Relaxed structures from a DFT study of these cases:
- MoO2Cl2 adsorbed on a full inhibitor layer of benzaldehyde (bound by benzaldehyde → C7H5O* + ½ H2; 2.0 per nm²), less one molecule per cell, on bare Mo(110)
- the reaction MoO2Cl2 → MoO2Cl* + Cl* at a full inhibitor layer of benzaldehyde (bound by benzaldehyde → C7H5O* + ½ H2; 2.0 per nm²), less one molecule per cell, on bare Mo(110)
- the reaction MoO2Cl2 → MoO2Cl* + Cl* at a full inhibitor layer of benzaldehyde (bound by benzaldehyde → C7H5O* + ½ H2; 2.0 per nm²) on bare Mo(110)
- MoO2Cl2 adsorbed on a full inhibitor layer of benzaldehyde (bound by benzaldehyde → C7H5O* + ½ H2; 2.0 per nm²) on bare Mo(110)

They can include metastable forms and reference structures, such as a clean host or a free molecule. Learned potentials proposed many of the starting structures, and made any amorphous part.

A slab (C21Cl2H15Mo89O5), relaxed in r2SCAN+rVV10 with the first 44 atoms held:
132
Lattice="12.9631 0 0 -6.1003 11.8623 0 0 0 25" pbc="T T F"
Mo 6.482 0 6
Mo 9.15 0.539 6
Mo 11.819 1.078 6
Mo 1.525 1.618 6
Mo 4.194 2.157 6
Mo 6.863 2.696 6
Mo 9.532 3.235 6
Mo -0.762 3.774 6
Mo 1.906 4.314 6
Mo 4.575 4.853 6
Mo 7.244 5.392 6
Mo -3.05 5.931 6
Mo -0.381 6.47 6
Mo 2.288 7.01 6
Mo 4.957 7.549 6
Mo 7.625 8.088 6
Mo -2.669 8.627 6
Mo 0 9.166 6
Mo 2.669 9.706 6
Mo 5.338 10.245 6
Mo -4.957 10.784 6
Mo -2.288 11.323 6
Mo 0 0 8.223
Mo 2.669 0.539 8.223
Mo 5.338 1.078 8.223
Mo 8.007 1.618 8.223
Mo 10.676 2.157 8.223
Mo 0.381 2.696 8.223
Mo 3.05 3.235 8.223
Mo 5.719 3.774 8.223
Mo 8.388 4.314 8.223
Mo -1.906 4.853 8.223
Mo 0.763 5.392 8.223
Mo 3.431 5.931 8.223
Mo 6.1 6.47 8.223
Mo 8.769 7.01 8.223
Mo -1.525 7.549 8.223
Mo 1.144 8.088 8.223
Mo 3.813 8.627 8.223
Mo 6.482 9.166 8.223
Mo -3.813 9.706 8.223
Mo -1.144 10.245 8.223
Mo 1.525 10.784 8.223
Mo 4.194 11.323 8.223
Mo 9.14 0.559 10.435
Mo 11.801 1.035 10.449
Mo 9.531 3.237 10.439
Mo 7.223 5.396 10.449
Mo 2.288 7.007 10.433
Mo 4.996 7.531 10.436
Mo 0.029 9.172 10.431
Mo 5.361 10.207 10.427
Mo -4.955 10.769 10.444
Mo -2.298 11.326 10.443
Mo 0.395 11.849 10.441
Mo 1.513 1.659 10.457
Mo 4.181 2.164 10.454
Mo 6.831 2.732 10.454
Mo -0.764 3.787 10.46
Mo 1.898 4.339 10.517
Mo 4.553 4.83 10.491
Mo 9.893 5.921 10.466
Mo -0.386 6.471 10.492
Mo 7.681 8.097 10.455
Mo -2.62 8.633 10.464
Mo 2.683 9.742 10.462
Mo 0.001 0.011 12.559
Mo 2.634 0.508 12.606
Mo 5.347 1.051 12.59
Mo 7.954 1.69 12.614
Mo 10.661 2.209 12.577
Mo 0.314 2.661 12.582
Mo 5.622 3.774 12.629
Mo 6.109 6.508 12.55
Mo 8.793 7.014 12.568
Mo -1.523 7.533 12.583
Mo 3.88 8.66 12.558
Mo 1.6 10.812 12.599
Mo 8.285 4.321 12.706
Mo -1.945 4.881 12.743
Mo 0.79 5.398 12.71
Mo 3.479 6.019 12.697
Mo 1.193 8.083 12.664
Mo 6.536 9.185 12.729
Mo -3.786 9.686 12.739
Mo -1.046 10.26 12.666
Mo 3.016 3.209 12.791
Mo 4.372 11.344 12.85
O 1.273 3.818 14.01
O 8.25 0.343 14.208
C 9.557 0.888 14.214
O 4.774 2.345 14.195
C 4.83 9.818 14.316
C 3.481 1.746 14.516
C 3.6 0.313 14.688
C 9.578 2.25 14.697
C 8.288 2.963 14.743
C 1.96 6.612 14.705
C 4.298 7.395 14.731
C 3.872 8.779 14.701
C 2.437 9.039 14.666
O 6.128 9.552 14.651
C -3.658 11.298 14.742
C -1.169 11.59 14.684
C 10.8 3.015 14.799
C 9.475 5.123 14.846
C 1.494 7.975 14.846
C -2.159 9.329 14.781
C 8.252 4.382 14.937
C -2.215 4.466 14.928
C 3.371 6.327 14.883
C -3.495 9.863 14.896
C -1.014 10.183 14.879
H 5.748 0.35 15.043
H 5.343 7.215 14.997
H 2.14 10.039 14.978
H 7.422 2.411 15.098
H 1.272 5.87 15.117
H 9.43 6.17 15.146
H -2.013 8.285 15.072
H -4.578 11.707 15.135
H -1.294 2.516 15.215
H -0.108 9.82 15.336
H 7.385 4.846 15.387
H 3.698 5.448 15.41
H 0.582 8.135 15.405
H -4.26 9.307 15.428
H -1.401 4.953 15.455
Mo 2.236 3.114 15.659
O 3.544 3.821 16.404
Cl 0.471 4.277 16.851
Cl 1.64 1.325 17.011

A slab (C21Cl2H15Mo89O5), relaxed in r2SCAN+rVV10 with the first 44 atoms held:
132
Lattice="12.9631 0 0 -6.1003 11.8623 0 0 0 25" pbc="T T F"
Mo 6.482 0 6
Mo 9.15 0.539 6
Mo 11.819 1.078 6
Mo 1.525 1.618 6
Mo 4.194 2.157 6
Mo 6.863 2.696 6
Mo 9.532 3.235 6
Mo -0.762 3.774 6
Mo 1.906 4.314 6
Mo 4.575 4.853 6
Mo 7.244 5.392 6
Mo -3.05 5.931 6
Mo -0.381 6.47 6
Mo 2.288 7.01 6
Mo 4.957 7.549 6
Mo 7.625 8.088 6
Mo -2.669 8.627 6
Mo 0 9.166 6
Mo 2.669 9.706 6
Mo 5.338 10.245 6
Mo -4.957 10.784 6
Mo -2.288 11.323 6
Mo 0 0 8.223
Mo 2.669 0.539 8.223
Mo 5.338 1.078 8.223
Mo 8.007 1.618 8.223
Mo 10.676 2.157 8.223
Mo 0.381 2.696 8.223
Mo 3.05 3.235 8.223
Mo 5.719 3.774 8.223
Mo 8.388 4.314 8.223
Mo -1.906 4.853 8.223
Mo 0.763 5.392 8.223
Mo 3.431 5.931 8.223
Mo 6.1 6.47 8.223
Mo 8.769 7.01 8.223
Mo -1.525 7.549 8.223
Mo 1.144 8.088 8.223
Mo 3.813 8.627 8.223
Mo 6.482 9.166 8.223
Mo -3.813 9.706 8.223
Mo -1.144 10.245 8.223
Mo 1.525 10.784 8.223
Mo 4.194 11.323 8.223
Mo 9.144 0.557 10.421
Mo 11.789 1.037 10.443
Mo 4.191 2.159 10.434
Mo 6.828 2.727 10.448
Mo 9.538 3.242 10.438
Mo -0.757 3.782 10.448
Mo 2.29 7.01 10.428
Mo 4.996 7.537 10.435
Mo 0.032 9.165 10.442
Mo 5.366 10.22 10.442
Mo -4.956 10.769 10.44
Mo 1.51 1.642 10.457
Mo 1.893 4.327 10.505
Mo 4.561 4.836 10.47
Mo 7.222 5.397 10.452
Mo 9.901 5.923 10.478
Mo -0.383 6.46 10.495
Mo 7.681 8.099 10.452
Mo -2.625 8.632 10.487
Mo 2.683 9.746 10.463
Mo -2.304 11.317 10.45
Mo 0.395 11.859 10.45
Mo 10.624 2.251 12.54
Mo 6.107 6.528 12.541
Mo 12.912 0.023 12.568
Mo 2.719 0.501 12.616
Mo 5.303 1.085 12.598
Mo 7.992 1.668 12.594
Mo 0.336 2.6 12.592
Mo 8.808 7.002 12.601
Mo -1.532 7.551 12.617
Mo 3.875 8.667 12.558
Mo 1.603 10.822 12.603
Mo 2.991 3.249 12.72
Mo 5.618 3.744 12.655
Mo 8.231 4.342 12.672
Mo 0.782 5.397 12.698
Mo 3.505 5.992 12.674
Mo 1.228 8.048 12.658
Mo 6.56 9.2 12.744
Mo -3.806 9.726 12.733
Mo -0.949 10.214 12.653
Mo -1.924 4.862 12.76
Mo 4.33 11.34 12.874
O 1.324 3.78 13.945
O 8.254 0.36 14.236
C 9.529 0.979 14.221
C 4.832 9.79 14.335
O 5.08 2.283 14.359
C 3.843 1.65 14.536
C 3.966 0.192 14.624
C 9.462 2.369 14.639
C 8.155 3.021 14.748
C 10.656 3.223 14.712
C 9.231 5.256 14.727
C 2.056 6.497 14.714
C 4.368 7.328 14.678
C 3.908 8.71 14.699
C 2.474 8.936 14.692
C -1.818 9.196 14.654
O 6.133 9.52 14.656
C -3.326 11.163 14.656
C -3.17 9.725 14.821
C -0.832 11.462 14.766
Cl 0.111 1.165 14.885
C 8.061 4.438 14.907
C 10.549 4.665 14.898
C 3.47 6.233 14.866
H 5.424 7.175 14.927
C 1.554 7.849 14.851
H -1.669 8.14 14.935
C -0.7 10.062 14.896
H 9.12 6.308 15.018
H 2.168 9.932 15.006
H 6.092 0.224 15.092
H 7.306 2.432 15.076
H 1.395 5.727 15.107
H 11.512 2.757 15.17
H -4.18 11.552 15.187
H 7.163 4.873 15.327
H 0.215 9.687 15.314
Mo 2.204 2.613 15.391
H 3.803 5.34 15.369
H 0.641 7.971 15.418
H -3.864 9.223 15.49
H -1.701 5.153 15.556
O 2.762 3.907 16.298
Cl 2.367 1.116 17.219

A slab (C21H15Mo88O3), relaxed in r2SCAN+rVV10 with the first 44 atoms held:
127
Lattice="12.9631 0 0 -6.1003 11.8623 0 0 0 22.5" pbc="T T F"
Mo 6.482 0 6
Mo 9.15 0.539 6
Mo 11.819 1.078 6
Mo 1.525 1.618 6
Mo 4.194 2.157 6
Mo 6.863 2.696 6
Mo 9.532 3.235 6
Mo -0.762 3.774 6
Mo 1.906 4.314 6
Mo 4.575 4.853 6
Mo 7.244 5.392 6
Mo -3.05 5.931 6
Mo -0.381 6.47 6
Mo 2.288 7.01 6
Mo 4.957 7.549 6
Mo 7.625 8.088 6
Mo -2.669 8.627 6
Mo 0 9.166 6
Mo 2.669 9.706 6
Mo 5.338 10.245 6
Mo -4.957 10.784 6
Mo -2.288 11.323 6
Mo 0 0 8.223
Mo 2.669 0.539 8.223
Mo 5.338 1.078 8.223
Mo 8.007 1.618 8.223
Mo 10.676 2.157 8.223
Mo 0.381 2.696 8.223
Mo 3.05 3.235 8.223
Mo 5.719 3.774 8.223
Mo 8.388 4.314 8.223
Mo -1.906 4.853 8.223
Mo 0.763 5.392 8.223
Mo 3.431 5.931 8.223
Mo 6.1 6.47 8.223
Mo 8.769 7.01 8.223
Mo -1.525 7.549 8.223
Mo 1.144 8.088 8.223
Mo 3.813 8.627 8.223
Mo 6.482 9.166 8.223
Mo -3.813 9.706 8.223
Mo -1.144 10.245 8.223
Mo 1.525 10.784 8.223
Mo 4.194 11.323 8.223
Mo 9.152 0.549 10.447
Mo 1.516 1.646 10.438
Mo -0.769 3.773 10.441
Mo 1.885 4.36 10.432
Mo 7.231 5.395 10.448
Mo 2.28 7.011 10.418
Mo 4.99 7.526 10.449
Mo 0.019 9.182 10.434
Mo 5.358 10.201 10.442
Mo -2.284 11.328 10.441
Mo 11.809 1.031 10.466
Mo 4.189 2.173 10.451
Mo 6.844 2.727 10.457
Mo 9.539 3.235 10.454
Mo 4.557 4.839 10.463
Mo 9.891 5.916 10.472
Mo -0.408 6.471 10.494
Mo 7.675 8.091 10.461
Mo -2.628 8.637 10.473
Mo 2.682 9.738 10.475
Mo -4.956 10.76 10.463
Mo 0.393 11.848 10.464
Mo 2.658 0.55 12.572
Mo 5.36 1.051 12.626
Mo 7.996 1.661 12.614
Mo 10.684 2.187 12.582
Mo 0.396 2.736 12.563
Mo 5.668 3.789 12.619
Mo 0.752 5.378 12.611
Mo 6.097 6.481 12.553
Mo 8.782 7.023 12.575
Mo -1.527 7.532 12.575
Mo 3.85 8.613 12.559
Mo 1.583 10.793 12.612
Mo -6.09 11.858 12.561
Mo 2.952 3.24 12.662
Mo 8.306 4.306 12.724
Mo 3.402 5.936 12.695
Mo 1.154 8.09 12.655
Mo -3.793 9.699 12.735
Mo -1.097 10.274 12.728
Mo -1.903 4.853 12.778
Mo 6.526 9.166 12.761
Mo 4.377 11.283 12.878
O 8.262 0.317 14.221
C 9.579 0.84 14.226
C 3.752 1.97 14.202
O 5.08 2.455 14.226
C 4.768 9.699 14.351
C 3.672 0.608 14.708
C 9.617 2.203 14.714
C 1.887 6.476 14.653
C 3.811 8.643 14.716
C 2.376 8.911 14.691
O 6.067 9.432 14.688
C -1.165 11.711 14.747
C 8.335 2.932 14.75
C 10.848 2.949 14.811
C 4.226 7.246 14.757
C 1.423 7.848 14.833
C -3.677 11.76 14.811
C 9.553 5.074 14.905
C 3.288 6.176 14.896
C -2.438 9.604 14.935
C -3.68 10.307 14.946
C 8.321 4.35 14.964
C -2.141 4.403 14.968
H 1.178 5.695 14.966
H 5.269 7.062 15.025
H 2.081 9.905 15.025
C -1.181 10.291 14.961
H 5.82 0.372 15.095
H 7.459 2.388 15.087
H 1.562 0.445 15.18
H -1.243 2.417 15.174
H 9.519 6.118 15.208
H -2.441 8.565 15.249
H 7.452 4.824 15.4
H 3.578 5.247 15.371
H 0.501 8.018 15.375
H -4.552 9.829 15.38
H -0.334 9.822 15.441
H -1.334 4.884 15.509

A slab (C21H15Mo88O3), relaxed in r2SCAN+rVV10 with the first 44 atoms held:
127
Lattice="12.9631 0 0 -6.1003 11.8623 0 0 0 22.5" pbc="T T F"
Mo 6.482 0 6
Mo 9.15 0.539 6
Mo 11.819 1.078 6
Mo 1.525 1.618 6
Mo 4.194 2.157 6
Mo 6.863 2.696 6
Mo 9.532 3.235 6
Mo -0.762 3.774 6
Mo 1.906 4.314 6
Mo 4.575 4.853 6
Mo 7.244 5.392 6
Mo -3.05 5.931 6
Mo -0.381 6.47 6
Mo 2.288 7.01 6
Mo 4.957 7.549 6
Mo 7.625 8.088 6
Mo -2.669 8.627 6
Mo 0 9.166 6
Mo 2.669 9.706 6
Mo 5.338 10.245 6
Mo -4.957 10.784 6
Mo -2.288 11.323 6
Mo 0 0 8.223
Mo 2.669 0.539 8.223
Mo 5.338 1.078 8.223
Mo 8.007 1.618 8.223
Mo 10.676 2.157 8.223
Mo 0.381 2.696 8.223
Mo 3.05 3.235 8.223
Mo 5.719 3.774 8.223
Mo 8.388 4.314 8.223
Mo -1.906 4.853 8.223
Mo 0.763 5.392 8.223
Mo 3.431 5.931 8.223
Mo 6.1 6.47 8.223
Mo 8.769 7.01 8.223
Mo -1.525 7.549 8.223
Mo 1.144 8.088 8.223
Mo 3.813 8.627 8.223
Mo 6.482 9.166 8.223
Mo -3.813 9.706 8.223
Mo -1.144 10.245 8.223
Mo 1.525 10.784 8.223
Mo 4.194 11.323 8.223
Mo 9.546 3.237 10.45
Mo -0.758 3.767 10.445
Mo 1.877 4.357 10.426
Mo 4.558 4.848 10.448
Mo 7.244 5.398 10.44
Mo 2.276 7.012 10.423
Mo 4.987 7.524 10.448
Mo 7.666 8.078 10.442
Mo 0.014 9.194 10.443
Mo 5.349 10.194 10.431
Mo -2.274 11.328 10.44
Mo 6.493 0.001 10.478
Mo 9.145 0.554 10.454
Mo 11.805 1.032 10.455
Mo 1.522 1.639 10.456
Mo 4.179 2.163 10.474
Mo 6.845 2.728 10.464
Mo 9.9 5.915 10.46
Mo -0.403 6.479 10.491
Mo -2.635 8.636 10.463
Mo 2.673 9.739 10.479
Mo -4.963 10.754 10.458
Mo 6.821 11.849 12.537
Mo 2.563 0.487 12.644
Mo 8.009 1.665 12.604
Mo 10.693 2.184 12.58
Mo 0.415 2.727 12.575
Mo 5.738 3.862 12.612
Mo 0.767 5.363 12.609
Mo 6.105 6.477 12.556
Mo 8.801 7.024 12.569
Mo -1.51 7.529 12.562
Mo 3.844 8.61 12.555
Mo -3.794 9.682 12.65
Mo 1.56 10.806 12.624
Mo 5.29 1.141 12.679
Mo 3.028 3.246 12.664
Mo 8.354 4.316 12.726
Mo 3.414 5.919 12.697
Mo 1.146 8.093 12.666
Mo -1.111 10.294 12.718
Mo -1.887 4.864 12.764
Mo 6.528 9.155 12.755
Mo 4.383 11.267 12.882
O 8.265 0.332 14.216
C 9.593 0.829 14.221
C 4.137 2.303 14.251
O 5.453 2.667 14.341
C 4.772 9.684 14.352
C 3.935 0.926 14.693
C 9.663 2.188 14.715
C 1.881 6.474 14.653
C 3.813 8.632 14.716
C 2.379 8.906 14.704
O 6.071 9.404 14.682
C 5.064 0.011 14.81
C 2.586 0.428 14.849
C 8.397 2.94 14.753
C 10.904 2.91 14.815
C 4.223 7.234 14.76
C 1.424 7.848 14.843
C -2.6 9.959 14.807
C -3.723 10.87 14.806
C 9.645 5.056 14.934
C 3.283 6.168 14.897
C -2.066 4.364 14.97
C 8.402 4.353 14.973
H 1.17 5.694 14.961
H 5.265 7.047 15.029
H 2.089 9.902 15.037
C -1.256 10.464 14.955
H 6.019 0.402 15.145
H 7.509 2.41 15.075
H -1.19 2.364 15.167
H 9.633 6.099 15.236
H -2.782 8.95 15.162
H -4.682 10.496 15.153
H 1.848 1.077 15.299
H 7.531 4.838 15.394
H 3.569 5.235 15.366
H 0.497 8.025 15.375
H -1.235 4.836 15.481
H -0.524 9.868 15.484

A slab (C21Cl2H15Mo89O5), relaxed in r2SCAN+rVV10 with the first 44 atoms held:
132
Lattice="12.9631 0 0 -6.1003 11.8623 0 0 0 25" pbc="T T F"
Mo 6.482 0 6
Mo 9.15 0.539 6
Mo 11.819 1.078 6
Mo 1.525 1.618 6
Mo 4.194 2.157 6
Mo 6.863 2.696 6
Mo 9.532 3.235 6
Mo -0.762 3.774 6
Mo 1.906 4.314 6
Mo 4.575 4.853 6
Mo 7.244 5.392 6
Mo -3.05 5.931 6
Mo -0.381 6.47 6
Mo 2.288 7.01 6
Mo 4.957 7.549 6
Mo 7.625 8.088 6
Mo -2.669 8.627 6
Mo 0 9.166 6
Mo 2.669 9.706 6
Mo 5.338 10.245 6
Mo -4.957 10.784 6
Mo -2.288 11.323 6
Mo 0 0 8.223
Mo 2.669 0.539 8.223
Mo 5.338 1.078 8.223
Mo 8.007 1.618 8.223
Mo 10.676 2.157 8.223
Mo 0.381 2.696 8.223
Mo 3.05 3.235 8.223
Mo 5.719 3.774 8.223
Mo 8.388 4.314 8.223
Mo -1.906 4.853 8.223
Mo 0.763 5.392 8.223
Mo 3.431 5.931 8.223
Mo 6.1 6.47 8.223
Mo 8.769 7.01 8.223
Mo -1.525 7.549 8.223
Mo 1.144 8.088 8.223
Mo 3.813 8.627 8.223
Mo 6.482 9.166 8.223
Mo -3.813 9.706 8.223
Mo -1.144 10.245 8.223
Mo 1.525 10.784 8.223
Mo 4.194 11.323 8.223
Mo 9.146 0.526 10.44
Mo 11.813 1.032 10.44
Mo 1.52 1.653 10.423
Mo 4.186 2.163 10.448
Mo 6.841 2.717 10.447
Mo 9.536 3.228 10.441
Mo 1.889 4.354 10.415
Mo 7.234 5.378 10.422
Mo 0.004 9.182 10.424
Mo -2.292 11.328 10.434
Mo -0.754 3.792 10.458
Mo 4.562 4.842 10.459
Mo 9.887 5.911 10.471
Mo -0.422 6.471 10.475
Mo 2.264 7.03 10.454
Mo 4.968 7.543 10.501
Mo 7.649 8.074 10.499
Mo -2.641 8.634 10.475
Mo 2.682 9.727 10.465
Mo 5.355 10.196 10.477
Mo -4.961 10.763 10.451
Mo 0.397 11.846 10.459
Mo 0.046 0.057 12.532
Mo 0.384 2.702 12.546
Mo 2.643 0.497 12.574
Mo 5.317 1.059 12.62
Mo 8.018 1.644 12.613
Mo 10.681 2.179 12.557
Mo 5.691 3.778 12.59
Mo 3.455 5.844 12.616
Mo 6.077 6.458 12.627
Mo 8.796 6.99 12.566
Mo -1.549 7.522 12.564
Mo 1.181 8.049 12.599
Mo 1.551 10.788 12.603
Mo 2.923 3.183 12.676
Mo 8.302 4.3 12.697
Mo 6.524 9.094 12.747
Mo -3.781 9.686 12.732
Mo -1.061 10.256 12.698
Mo 4.266 11.319 12.746
Mo -1.906 4.822 12.784
Mo 0.747 5.426 12.801
Mo 3.709 8.634 12.772
O 8.132 0.278 14.242
C 9.429 0.788 14.185
C 3.825 1.905 14.195
O 5.116 2.458 14.24
O 5.947 7.736 14.354
Cl 6.084 10.915 14.583
C 3.798 0.535 14.685
C 9.504 2.157 14.672
C 1.053 7.015 14.744
C 3.566 7.264 14.67
C 2.234 7.897 14.694
C -1.036 11.66 14.748
C 8.248 2.909 14.757
C 10.766 2.871 14.77
C 2.532 5.028 14.777
C 3.705 5.846 14.817
C 4.692 8.191 14.788
C -3.548 11.672 14.798
C 8.264 4.328 14.943
C 9.514 5.023 14.886
C 1.203 5.58 14.932
C -2.294 9.532 14.888
C -3.544 10.225 14.949
C -1.045 10.236 14.936
C -2.198 4.322 14.958
H 5.952 0.324 15.082
H 7.357 2.382 15.078
H 2.659 3.995 15.096
H 1.704 0.36 15.188
H 11.601 2.312 15.181
H 4.623 5.439 15.223
H 9.503 6.062 15.205
H 0.179 7.447 15.225
H -2.285 8.491 15.201
H 2.14 8.823 15.26
H 7.408 4.829 15.377
H -0.188 9.757 15.393
H -1.404 4.775 15.539
H -4.378 9.748 15.454
H 0.513 5.056 15.582
Mo 4.626 9.084 16.681
Cl 3.279 10.925 16.924
O 6.223 9.343 17.181
O 3.955 7.857 17.634

A slab (C14Cl2H10Mo89O4), relaxed in r2SCAN+rVV10 with the first 44 atoms held:
119
Lattice="12.9631 0 0 -6.1003 11.8623 0 0 0 22.5" pbc="T T F"
Mo 6.482 0 6
Mo 9.15 0.539 6
Mo 11.819 1.078 6
Mo 1.525 1.618 6
Mo 4.194 2.157 6
Mo 6.863 2.696 6
Mo 9.532 3.235 6
Mo -0.762 3.774 6
Mo 1.906 4.314 6
Mo 4.575 4.853 6
Mo 7.244 5.392 6
Mo -3.05 5.931 6
Mo -0.381 6.47 6
Mo 2.288 7.01 6
Mo 4.957 7.549 6
Mo 7.625 8.088 6
Mo -2.669 8.627 6
Mo 0 9.166 6
Mo 2.669 9.706 6
Mo 5.338 10.245 6
Mo -4.957 10.784 6
Mo -2.288 11.323 6
Mo 0 0 8.223
Mo 2.669 0.539 8.223
Mo 5.338 1.078 8.223
Mo 8.007 1.618 8.223
Mo 10.676 2.157 8.223
Mo 0.381 2.696 8.223
Mo 3.05 3.235 8.223
Mo 5.719 3.774 8.223
Mo 8.388 4.314 8.223
Mo -1.906 4.853 8.223
Mo 0.763 5.392 8.223
Mo 3.431 5.931 8.223
Mo 6.1 6.47 8.223
Mo 8.769 7.01 8.223
Mo -1.525 7.549 8.223
Mo 1.144 8.088 8.223
Mo 3.813 8.627 8.223
Mo 6.482 9.166 8.223
Mo -3.813 9.706 8.223
Mo -1.144 10.245 8.223
Mo 1.525 10.784 8.223
Mo 4.194 11.323 8.223
Mo 9.533 3.235 10.448
Mo -0.751 3.777 10.448
Mo 1.887 4.356 10.392
Mo 5.349 10.21 10.386
Mo -4.977 10.794 10.435
Mo -2.287 11.318 10.436
Mo 9.156 0.553 10.477
Mo 11.813 1.058 10.455
Mo 1.536 1.647 10.451
Mo 4.196 2.141 10.468
Mo 6.848 2.712 10.476
Mo 4.551 4.851 10.47
Mo 7.258 5.392 10.46
Mo 9.91 5.921 10.461
Mo -0.397 6.493 10.464
Mo 2.285 7.03 10.473
Mo 4.974 7.543 10.478
Mo 7.65 8.062 10.475
Mo -2.663 8.635 10.452
Mo -0.002 9.162 10.452
Mo 2.661 9.713 10.452
Mo 0.39 11.845 10.49
Mo 6.8 11.828 12.545
Mo 2.546 0.498 12.642
Mo 10.817 2.222 12.637
Mo 0.444 2.746 12.554
Mo 5.791 3.795 12.612
Mo 0.795 5.4 12.558
Mo 3.429 5.837 12.63
Mo 6.075 6.402 12.62
Mo 8.74 7.097 12.649
Mo -1.544 7.523 12.555
Mo 3.799 8.726 12.635
Mo 6.489 9.193 12.639
Mo -3.761 9.743 12.639
Mo 1.458 10.72 12.603
Mo 5.265 1.124 12.667
Mo 8.09 1.545 12.677
Mo 3.028 3.245 12.659
Mo 8.414 4.272 12.711
Mo -1.915 4.911 12.676
Mo 1.175 8.053 12.678
Mo -1.14 10.271 12.741
Mo 4.227 11.309 12.677
O 7.079 7.682 14.005
C 9.223 0.418 14.234
C 4.091 2.257 14.242
O 7.905 0.063 14.325
O 5.416 2.594 14.323
C 3.87 0.89 14.698
C 9.445 1.791 14.68
C 8.33 2.722 14.804
C 11.015 3.684 14.846
C 9.912 4.61 14.832
Mo 5.242 8.281 14.802
C -1.11 11.829 14.825
C 2.518 0.407 14.858
C 10.8 2.267 14.85
Cl 4.875 5.804 14.919
Cl 2.649 8.335 14.916
C -2.685 9.93 14.852
C -3.792 10.848 14.852
C 8.558 4.125 14.954
C -1.334 10.426 14.981
H 5.95 0.352 15.145
H 7.367 2.34 15.123
H -0.988 4.045 15.199
H -2.858 5.619 15.182
H -2.874 8.921 15.199
H -4.757 10.483 15.195
H 1.786 1.069 15.301
H 11.523 1.598 15.296
H 7.816 4.74 15.447
H -0.59 9.82 15.483
O 5.538 9.557 15.869

A slab (C14Cl2H10Mo89O4), relaxed in r2SCAN+rVV10 with the first 44 atoms held:
119
Lattice="12.9631 0 0 -6.1003 11.8623 0 0 0 22.5" pbc="T T F"
Mo 6.482 0 6
Mo 9.15 0.539 6
Mo 11.819 1.078 6
Mo 1.525 1.618 6
Mo 4.194 2.157 6
Mo 6.863 2.696 6
Mo 9.532 3.235 6
Mo -0.762 3.774 6
Mo 1.906 4.314 6
Mo 4.575 4.853 6
Mo 7.244 5.392 6
Mo -3.05 5.931 6
Mo -0.381 6.47 6
Mo 2.288 7.01 6
Mo 4.957 7.549 6
Mo 7.625 8.088 6
Mo -2.669 8.627 6
Mo 0 9.166 6
Mo 2.669 9.706 6
Mo 5.338 10.245 6
Mo -4.957 10.784 6
Mo -2.288 11.323 6
Mo 0 0 8.223
Mo 2.669 0.539 8.223
Mo 5.338 1.078 8.223
Mo 8.007 1.618 8.223
Mo 10.676 2.157 8.223
Mo 0.381 2.696 8.223
Mo 3.05 3.235 8.223
Mo 5.719 3.774 8.223
Mo 8.388 4.314 8.223
Mo -1.906 4.853 8.223
Mo 0.763 5.392 8.223
Mo 3.431 5.931 8.223
Mo 6.1 6.47 8.223
Mo 8.769 7.01 8.223
Mo -1.525 7.549 8.223
Mo 1.144 8.088 8.223
Mo 3.813 8.627 8.223
Mo 6.482 9.166 8.223
Mo -3.813 9.706 8.223
Mo -1.144 10.245 8.223
Mo 1.525 10.784 8.223
Mo 4.194 11.323 8.223
Mo 11.818 1.043 10.434
Mo 9.543 3.236 10.445
Mo 1.881 4.345 10.403
Mo 4.582 4.837 10.421
Mo 7.252 5.394 10.433
Mo 0.003 9.199 10.448
Mo 5.362 10.207 10.415
Mo -4.945 10.767 10.442
Mo -2.276 11.329 10.443
Mo 6.493 0.004 10.461
Mo 9.149 0.536 10.479
Mo 1.53 1.645 10.457
Mo 4.175 2.151 10.461
Mo 6.856 2.718 10.457
Mo -0.749 3.781 10.454
Mo 9.897 5.918 10.457
Mo -0.412 6.466 10.485
Mo 2.281 7.029 10.47
Mo 4.973 7.526 10.477
Mo 7.649 8.06 10.46
Mo -2.655 8.63 10.472
Mo 2.674 9.722 10.512
Mo -0.004 0.025 12.523
Mo 2.58 0.482 12.648
Mo 8.007 1.633 12.608
Mo 10.689 2.184 12.581
Mo 0.42 2.756 12.569
Mo 5.757 3.829 12.556
Mo 3.448 5.832 12.593
Mo 8.742 7.009 12.573
Mo -1.518 7.506 12.564
Mo 1.076 8.108 12.641
Mo 6.488 9.172 12.597
Mo 5.296 1.138 12.672
Mo 3.026 3.223 12.674
Mo 8.356 4.323 12.723
Mo -1.911 4.835 12.75
Mo 0.779 5.408 12.703
Mo 6.032 6.495 12.683
Mo 3.794 8.711 12.675
Mo -3.813 9.688 12.66
Mo -1.112 10.308 12.695
Mo 1.576 10.797 12.69
Mo 4.447 11.395 12.8
O 2.171 9.152 14.021
C 9.597 0.855 14.21
C 4.163 2.285 14.248
O 8.297 0.323 14.254
O 5.48 2.645 14.315
O 4.519 6.461 14.286
Mo 2.736 7.203 14.503
C 3.966 0.906 14.693
C 9.661 2.212 14.715
Cl 5.08 9.688 14.655
C 10.899 2.941 14.801
C 8.39 2.953 14.759
C -2.567 9.938 14.805
C -3.686 10.852 14.813
C -1.004 11.848 14.793
C 2.62 0.411 14.857
C 9.625 5.077 14.916
Cl 0.231 6.964 14.88
C -1.222 10.437 14.935
C -2.078 4.393 14.951
C 8.387 4.366 14.971
H 6.056 0.373 15.12
H 7.507 2.417 15.082
H -1.19 2.402 15.152
H 9.61 6.123 15.214
H -2.745 8.926 15.151
H -4.641 10.478 15.171
H 1.884 1.06 15.309
H 7.51 4.851 15.378
H -0.471 9.825 15.42
H -1.248 4.868 15.461
